Relaxed structures from a DFT study of B at the (11-24)[1-100] symmetric tilt grain boundary in hcp Ru

They can include metastable forms and reference structures, such as a clean host or a free molecule. Learned potentials proposed many of the starting structures, and made any amorphous part.

A bicrystal and its third vector (BRu120), relaxed in r2SCAN:
121
Lattice="4.6836 -6.8859 0.0001 4.6836 6.8859 0.0001 0.0005 -0.0001 25.8193" pbc="T T T"
Ru 4.289 -2.732 0
Ru 2.736 0.71 0
Ru 7.422 0.708 0.001
Ru 4.291 4.152 0
Ru 5.08 -5.184 1.162
Ru 1.954 -1.741 1.162
Ru 6.637 -1.742 1.162
Ru 5.08 1.702 1.162
Ru 4.28 -0.722 1.779
Ru 2.753 2.72 1.779
Ru 7.436 2.72 1.777
Ru 4.279 6.164 1.78
Ru 5.046 -3.058 2.617
Ru 1.987 0.385 2.617
Ru 6.67 0.384 2.617
Ru 5.046 3.828 2.616
Ru 4.257 -5.441 3.557
Ru 2.773 -1.999 3.559
Ru 7.458 -2 3.559
Ru 4.257 1.444 3.559
Ru 5.074 -0.934 4.335
Ru 1.956 2.509 4.335
Ru 6.639 2.508 4.334
Ru 5.074 5.951 4.337
Ru 4.304 -3.32 5.189
Ru 2.726 0.123 5.189
Ru 7.412 0.123 5.192
Ru 4.305 3.566 5.192
Ru 5.081 -5.694 6.006
Ru 1.95 -2.249 6.008
Ru 6.633 -2.249 6.008
Ru 5.082 1.191 6.006
Ru 4.291 -1.2 6.875
Ru 2.737 2.243 6.873
Ru 7.424 2.242 6.872
Ru 4.291 5.683 6.88
Ru 5.067 -3.575 7.692
Ru 1.962 -0.134 7.697
Ru 6.647 -0.129 7.697
Ru 5.069 3.311 7.699
Ru 4.294 -5.961 8.549
Ru 4.298 0.927 8.537
Ru 2.734 -2.512 8.552
Ru 7.414 -2.515 8.554
Ru 5.111 -1.453 9.325
Ru 1.911 1.99 9.317
Ru 6.619 2.01 9.317
Ru 5.108 5.429 9.332
Ru 2.695 -0.398 10.249
Ru 4.326 -3.846 10.268
Ru 7.387 -0.387 10.276
Ru 4.326 3.053 10.266
Ru 5.091 -6.177 11.099
Ru 1.93 -2.737 11.12
Ru 6.619 -2.724 11.108
Ru 5.093 0.698 11.071
Ru 4.288 -1.729 11.726
Ru 2.715 1.744 11.72
Ru 7.423 1.733 11.742
Ru 4.283 5.17 11.743
Ru 5.069 -4.161 12.91
Ru 1.986 -0.7 12.91
Ru 6.624 -0.719 12.91
B 4.045 0.288 12.909
Ru 5.08 2.72 12.91
Ru 4.285 -1.73 14.094
Ru 2.711 1.744 14.1
Ru 7.419 1.734 14.078
Ru 4.278 5.169 14.077
Ru 5.088 -6.178 14.721
Ru 1.927 -2.736 14.7
Ru 6.616 -2.724 14.712
Ru 5.09 0.697 14.748
Ru 7.384 -0.386 15.545
Ru 4.322 -3.846 15.552
Ru 2.691 -0.397 15.571
Ru 4.323 3.052 15.553
Ru 5.108 -1.454 16.495
Ru 1.908 1.99 16.503
Ru 6.616 2.01 16.502
Ru 5.105 5.428 16.487
Ru 4.291 -5.962 17.271
Ru 2.731 -2.513 17.268
Ru 7.411 -2.515 17.266
Ru 4.295 0.927 17.283
Ru 5.064 -3.575 18.128
Ru 1.959 -0.135 18.122
Ru 6.644 -0.129 18.123
Ru 5.066 3.311 18.121
Ru 4.288 -1.2 18.945
Ru 2.734 2.243 18.947
Ru 7.42 2.242 18.948
Ru 4.288 5.683 18.939
Ru 5.078 -5.694 19.814
Ru 1.946 -2.249 19.811
Ru 6.63 -2.249 19.812
Ru 5.079 1.19 19.814
Ru 4.301 -3.32 20.631
Ru 2.722 0.123 20.63
Ru 7.409 0.123 20.628
Ru 4.301 3.565 20.628
Ru 5.071 -0.934 21.485
Ru 1.953 2.508 21.485
Ru 6.635 2.508 21.486
Ru 5.071 5.951 21.483
Ru 4.254 -5.442 22.262
Ru 2.77 -1.999 22.261
Ru 7.454 -2 22.261
Ru 4.254 1.444 22.261
Ru 5.042 -3.059 23.203
Ru 1.983 0.385 23.202
Ru 6.666 0.385 23.202
Ru 5.043 3.827 23.204
Ru 4.276 -0.723 24.04
Ru 2.749 2.721 24.042
Ru 7.432 2.721 24.043
Ru 4.276 6.163 24.039
Ru 5.075 -5.185 24.658
Ru 1.948 -1.74 24.657
Ru 6.632 -1.741 24.658
Ru 5.074 1.701 24.658

A bicrystal and its third vector (BRu60), relaxed in r2SCAN:
61
Lattice="4.6836 0 -0.0002 0 6.8859 0.0004 -0.0013 0.0016 25.8584" pbc="T T T"
Ru 2.737 0.712 0
Ru 4.291 4.156 0.002
Ru 0.392 1.705 1.161
Ru 1.948 5.151 1.163
Ru 2.747 2.726 1.775
Ru 4.278 6.168 1.78
Ru 1.983 0.39 2.618
Ru 0.358 3.832 2.618
Ru 4.253 1.452 3.555
Ru 2.769 4.893 3.556
Ru 1.952 2.515 4.332
Ru 0.386 5.957 4.336
Ru 2.724 0.129 5.19
Ru 4.3 3.572 5.19
Ru 0.394 1.196 6.004
Ru 1.946 4.644 6.009
Ru 2.733 2.249 6.866
Ru 4.288 5.691 6.875
Ru 0.381 3.316 7.693
Ru 1.959 6.761 7.698
Ru 4.292 0.932 8.536
Ru 2.727 4.382 8.552
Ru 1.926 2.013 9.309
Ru 0.417 5.433 9.331
Ru 4.321 3.051 10.258
Ru 2.691 6.503 10.25
Ru 0.403 0.697 11.073
Ru 1.925 4.161 11.117
Ru 2.715 1.751 11.734
Ru 4.272 5.156 11.742
B 4.049 0.297 12.93
Ru 0.387 2.726 12.93
Ru 1.983 6.193 12.929
Ru 2.717 1.751 14.125
Ru 4.274 5.156 14.117
Ru 1.927 4.16 14.742
Ru 0.405 0.696 14.787
Ru 4.323 3.05 15.601
Ru 2.693 6.502 15.609
Ru 0.419 5.432 16.528
Ru 1.928 2.013 16.551
Ru 4.295 0.931 17.323
Ru 2.729 4.38 17.307
Ru 0.383 3.315 18.166
Ru 1.961 6.759 18.162
Ru 2.736 2.248 18.994
Ru 4.291 5.689 18.984
Ru 0.396 1.194 19.856
Ru 1.948 4.643 19.851
Ru 2.727 0.128 20.67
Ru 4.303 3.57 20.67
Ru 1.954 2.514 21.527
Ru 0.388 5.956 21.524
Ru 4.256 1.451 22.304
Ru 2.772 4.892 22.303
Ru 1.985 0.388 23.241
Ru 0.36 3.832 23.243
Ru 2.75 2.725 24.083
Ru 4.28 6.169 24.081
Ru 0.395 1.705 24.697
Ru 1.951 5.149 24.697
